Relaxed surfaces of Ti6ON5 (C2/m)

Miller indices refer to the conventional cell with roughly a = 5.2 Å, b = 9.1 Å, c = 5.2 Å, beta = 109.5°. A slab's termination, or an adsorbate's site, needn't be the most stable one. Unless it was free, the lattice is the bulk crystal's, which may come from another functional.

A (131) slab (20 N, 4 O and 24 Ti atoms), relaxed in RPBE:
48
Lattice="6.7814 0 0 -2.7068 8.1392 0 0 0 21.316" pbc="T T F"
N 2.693 5.431 7.32
N 4.056 1.338 7.359
N 1.342 2.705 7.402
N -1.346 4.076 7.362
O 0.005 6.773 7.431
N -2.703 8.134 7.378
Ti 4.643 6.047 7.543
Ti 1.97 0.779 7.579
Ti 6.059 2.034 7.555
Ti 3.445 3.362 7.553
Ti 0.719 4.628 7.561
Ti 2.125 7.534 7.559
Ti 2.699 5.426 9.455
N 2.004 0.677 9.577
Ti 3.993 1.316 9.566
O 6.103 2.032 9.579
Ti 1.454 2.758 9.62
N 3.414 3.397 9.598
Ti 5.373 4.167 9.569
N 0.671 4.73 9.57
N 4.748 6.098 9.594
N 2.05 7.465 9.574
Ti -2.665 8.026 9.592
Ti 0.025 6.77 9.658
Ti 2.023 0.683 11.658
N 4.082 1.355 11.722
N 1.378 2.724 11.746
Ti 3.457 3.286 11.747
N 5.416 4.057 11.718
Ti 0.595 4.696 11.696
O 2.727 5.422 11.737
Ti -1.944 6.137 11.75
N 0.045 6.777 11.739
Ti 2.007 7.566 11.724
N 4.073 8.128 11.742
Ti -0.651 2.027 11.861
Ti 0.079 6.674 13.737
Ti 4.187 1.406 13.773
Ti 1.329 2.825 13.755
Ti 5.385 4.091 13.763
Ti 2.771 5.419 13.761
Ti 3.999 8.059 13.757
O 2.044 0.68 13.885
N 0.707 4.748 13.914
N 2.045 7.458 13.938
N -0.644 2.022 13.996
N 3.394 3.378 13.954
N -2.007 6.115 13.957

A (131) slab with N added as an adsorbate (21 N, 4 O and 24 Ti atoms), relaxed in RPBE with the first 24 atoms held:
49
Lattice="6.7814 0 0 -2.7068 8.1392 0 0 0 21.316" pbc="T T F"
N 4.056 1.338 6.109
N -1.346 4.076 6.112
N 2.693 5.431 6.07
N -2.703 8.134 6.128
N 1.342 2.705 6.152
O 0.005 6.773 6.181
Ti 1.97 0.779 6.329
Ti 6.059 2.034 6.305
Ti 3.445 3.362 6.303
Ti 0.719 4.628 6.311
Ti 4.643 6.047 6.293
Ti 2.125 7.534 6.309
Ti 2.699 5.426 8.205
N 2.004 0.677 8.327
Ti 3.993 1.316 8.316
O 6.103 2.032 8.329
N 3.414 3.397 8.348
Ti 5.373 4.167 8.319
N 0.671 4.73 8.32
N 4.748 6.098 8.344
N 2.05 7.465 8.324
Ti -2.665 8.026 8.342
Ti 1.454 2.758 8.37
Ti 0.025 6.77 8.408
Ti 2.018 0.673 10.397
Ti 0.612 4.701 10.423
N 4.085 1.343 10.478
N 1.385 2.722 10.503
Ti 3.465 3.282 10.493
N 5.426 4.054 10.452
O 2.73 5.428 10.517
Ti -1.942 6.144 10.475
N 0.053 6.778 10.472
Ti 2.039 7.554 10.456
N -2.703 8.129 10.506
Ti -0.65 2.012 10.611
Ti -0.012 6.641 12.448
Ti 4.18 1.482 12.52
Ti 1.31 2.821 12.502
Ti 5.41 4.062 12.49
O 2.004 0.669 12.623
N 0.709 4.748 12.624
Ti 2.833 5.447 12.633
N -1.944 6.056 12.633
Ti 4.035 8.041 12.622
N -0.651 2.028 12.748
N 3.388 3.401 12.706
N 1.93 7.527 12.745
N 2.705 7.067 13.828

A (131) slab with N added as an adsorbate (21 N, 4 O and 24 Ti atoms), relaxed in RPBE with the first 24 atoms held:
49
Lattice="6.7814 0 0 -2.7068 8.1392 0 0 0 21.316" pbc="T T F"
N 4.056 1.338 6.109
N -1.346 4.076 6.112
N 2.693 5.431 6.07
N -2.703 8.134 6.128
N 1.342 2.705 6.152
O 0.005 6.773 6.181
Ti 1.97 0.779 6.329
Ti 6.059 2.034 6.305
Ti 3.445 3.362 6.303
Ti 0.719 4.628 6.311
Ti 4.643 6.047 6.293
Ti 2.125 7.534 6.309
Ti 2.699 5.426 8.205
N 2.004 0.677 8.327
Ti 3.993 1.316 8.316
O 6.103 2.032 8.329
N 3.414 3.397 8.348
Ti 5.373 4.167 8.319
N 0.671 4.73 8.32
N 4.748 6.098 8.344
N 2.05 7.465 8.324
Ti -2.665 8.026 8.342
Ti 1.454 2.758 8.37
Ti 0.025 6.77 8.408
Ti 1.973 0.667 10.429
O 2.723 5.409 10.433
Ti -1.994 6.133 10.437
Ti 2.05 7.577 10.441
N 4.074 1.359 10.485
N 1.384 2.718 10.526
Ti 3.455 3.313 10.517
N -1.348 4.054 10.471
Ti 0.639 4.701 10.452
N 0.033 6.769 10.475
N 4.075 8.135 10.495
Ti -0.639 1.998 10.641
Ti 0.067 6.681 12.442
Ti 4.175 1.42 12.526
Ti 1.316 2.823 12.542
Ti 5.39 4.077 12.5
N -1.959 6.064 12.495
N 1.974 7.483 12.498
O 2.053 0.643 12.654
N 3.399 3.392 12.73
N 0.713 4.754 12.679
N -0.66 1.995 12.762
Ti 2.815 5.541 13.11
Ti 3.926 7.873 13.1
N 3.372 6.71 14.44

A (10-1) slab (20 N, 4 O and 24 Ti atoms), relaxed in RPBE:
48
Lattice="6.0656 0 0 0 9.1022 0 0 0 21.3691" pbc="T T F"
N 4.549 4.551 7.349
N 1.528 1.526 7.412
N 4.547 1.509 7.398
O 1.528 4.551 7.436
N 1.528 7.576 7.412
N 4.547 7.593 7.398
Ti 0.005 0 7.607
Ti 3.042 0 7.576
Ti 3.099 2.953 7.592
Ti 6.004 2.969 7.585
Ti 3.099 6.149 7.592
Ti 6.004 6.133 7.585
Ti 4.572 4.551 9.468
N 0.006 0 9.602
O 3.032 0 9.612
Ti 1.464 1.583 9.612
Ti 4.609 1.58 9.62
N 3.041 3.034 9.599
N 0.004 3.067 9.626
N 0.004 6.035 9.626
N 3.041 6.068 9.599
Ti 1.464 7.519 9.612
Ti 4.609 7.522 9.62
Ti 1.508 4.551 9.691
Ti 0.019 0 11.678
N 1.522 1.484 11.743
Ti 2.983 2.971 11.749
Ti 2.983 6.131 11.749
N 1.522 7.618 11.743
N 4.551 1.517 11.77
Ti 0.063 2.968 11.757
N 1.521 4.551 11.767
O 4.561 4.551 11.757
Ti 0.063 6.134 11.757
N 4.551 7.585 11.77
Ti 3.021 0 11.902
Ti 1.589 1.582 13.784
Ti 4.494 1.598 13.777
Ti 1.522 4.551 13.762
Ti 4.551 4.551 13.793
Ti 1.589 7.52 13.784
Ti 4.494 7.504 13.777
O 6.064 0 13.933
N 3.044 0 14.02
N 3.045 3.042 13.971
N 6.065 3.025 13.958
N 3.045 6.06 13.971
N 6.065 6.077 13.958

A (10-1) slab with N added as an adsorbate (21 N, 4 O and 24 Ti atoms), relaxed in RPBE with the first 24 atoms held:
49
Lattice="6.0656 0 0 0 9.1022 0 0 0 21.3691" pbc="T T F"
N 4.547 1.509 6.148
N 4.549 4.551 6.099
N 4.547 7.593 6.148
N 1.528 1.526 6.162
O 1.528 4.551 6.186
N 1.528 7.576 6.162
Ti 3.042 0 6.326
Ti 3.099 2.953 6.342
Ti 6.004 2.969 6.335
Ti 3.099 6.149 6.342
Ti 6.004 6.133 6.335
Ti 0.005 0 6.357
Ti 4.572 4.551 8.218
N 3.041 3.034 8.349
N 3.041 6.068 8.349
N 0.006 0 8.352
O 3.032 0 8.362
Ti 1.464 1.583 8.362
Ti 4.609 1.58 8.37
N 0.004 3.067 8.376
Ti 1.508 4.551 8.441
N 0.004 6.035 8.376
Ti 1.464 7.519 8.362
Ti 4.609 7.522 8.37
Ti 0.021 0.006 10.456
N 1.525 1.487 10.541
Ti 0.066 2.957 10.478
Ti 2.982 2.97 10.455
N 1.516 4.547 10.501
O 4.566 4.544 10.489
Ti 0.062 6.137 10.519
Ti 2.984 6.138 10.485
N 1.53 7.631 10.49
N 4.547 7.596 10.515
N 4.552 1.515 10.556
Ti 3.027 0.027 10.683
Ti 1.525 4.561 12.488
Ti 4.558 4.584 12.515
Ti 1.529 7.442 12.526
Ti 4.537 7.434 12.519
Ti 1.63 1.619 12.644
Ti 4.452 1.647 12.629
N 3.049 3.15 12.624
N 0.001 3.008 12.691
N 3.043 6.041 12.699
N 6.065 6.037 12.744
O 0.007 9.055 12.683
N 3.049 8.966 12.799
N 3.048 0.802 13.846

A (10-1) slab with N added as an adsorbate (21 N, 4 O and 24 Ti atoms), relaxed in RPBE with the first 24 atoms held:
49
Lattice="6.0656 0 0 0 9.1022 0 0 0 21.3691" pbc="T T F"
N 4.547 1.509 6.148
N 4.549 4.551 6.099
N 4.547 7.593 6.148
N 1.528 1.526 6.162
O 1.528 4.551 6.186
N 1.528 7.576 6.162
Ti 3.042 0 6.326
Ti 3.099 2.953 6.342
Ti 6.004 2.969 6.335
Ti 3.099 6.149 6.342
Ti 6.004 6.133 6.335
Ti 0.005 0 6.357
Ti 4.572 4.551 8.218
N 3.041 3.034 8.349
N 3.041 6.068 8.349
N 0.006 0 8.352
O 3.032 0 8.362
Ti 1.464 1.583 8.362
Ti 4.609 1.58 8.37
N 0.004 3.067 8.376
Ti 1.508 4.551 8.441
N 0.004 6.035 8.376
Ti 1.464 7.519 8.362
Ti 4.609 7.522 8.37
Ti 3.033 2.956 10.443
Ti 6.061 0.029 10.455
N 1.534 1.501 10.491
N 4.556 1.499 10.533
Ti 0.029 2.969 10.471
N 1.524 4.554 10.5
O 4.552 4.555 10.466
Ti 0.036 6.132 10.534
Ti 3.01 6.12 10.489
N 1.523 7.608 10.524
N 4.555 7.589 10.55
Ti 3.05 -0.001 10.699
Ti 1.58 1.528 12.504
N 0.068 3.044 12.5
N 2.967 3.046 12.498
Ti 1.517 4.585 12.471
Ti 1.557 7.541 12.557
Ti 4.468 7.501 12.579
O 0.031 0.021 12.73
N 3.044 6.057 12.729
N 6.06 6.059 12.738
N 3.06 0.022 12.813
Ti 4.509 1.781 13.093
Ti 4.565 4.381 13.134
N 4.53 3.074 14.441

A (10-1) slab with N added as an adsorbate (21 N, 4 O and 24 Ti atoms), relaxed in RPBE with the first 24 atoms held:
49
Lattice="6.0656 0 0 0 9.1022 0 0 0 21.3691" pbc="T T F"
N 4.547 1.509 6.148
N 4.549 4.551 6.099
N 4.547 7.593 6.148
N 1.528 1.526 6.162
O 1.528 4.551 6.186
N 1.528 7.576 6.162
Ti 3.042 0 6.326
Ti 3.099 2.953 6.342
Ti 6.004 2.969 6.335
Ti 3.099 6.149 6.342
Ti 6.004 6.133 6.335
Ti 0.005 0 6.357
Ti 4.572 4.551 8.218
N 3.041 3.034 8.349
N 3.041 6.068 8.349
N 0.006 0 8.352
O 3.032 0 8.362
Ti 1.464 1.583 8.362
Ti 4.609 1.58 8.37
N 0.004 3.067 8.376
Ti 1.508 4.551 8.441
N 0.004 6.035 8.376
Ti 1.464 7.519 8.362
Ti 4.609 7.522 8.37
Ti 0.033 0 10.431
O 4.547 4.551 10.392
N 1.524 1.515 10.509
N 4.555 1.517 10.525
Ti 0.036 2.999 10.524
Ti 3.009 3.004 10.478
N 1.519 4.551 10.528
Ti 0.036 6.103 10.524
Ti 3.009 6.099 10.478
N 1.524 7.587 10.509
N 4.555 7.585 10.525
Ti 3.024 0 10.64
Ti 1.58 1.547 12.537
Ti 4.483 1.585 12.539
Ti 1.517 4.551 12.532
Ti 4.483 7.517 12.539
Ti 1.58 7.555 12.537
N 0.037 2.989 12.639
N 3.02 2.998 12.637
N 0.037 6.113 12.639
N 3.02 6.104 12.637
O 0.003 0 12.668
N 3.056 0 12.769
Ti 4.566 4.551 13.237
N 4.525 4.551 14.891
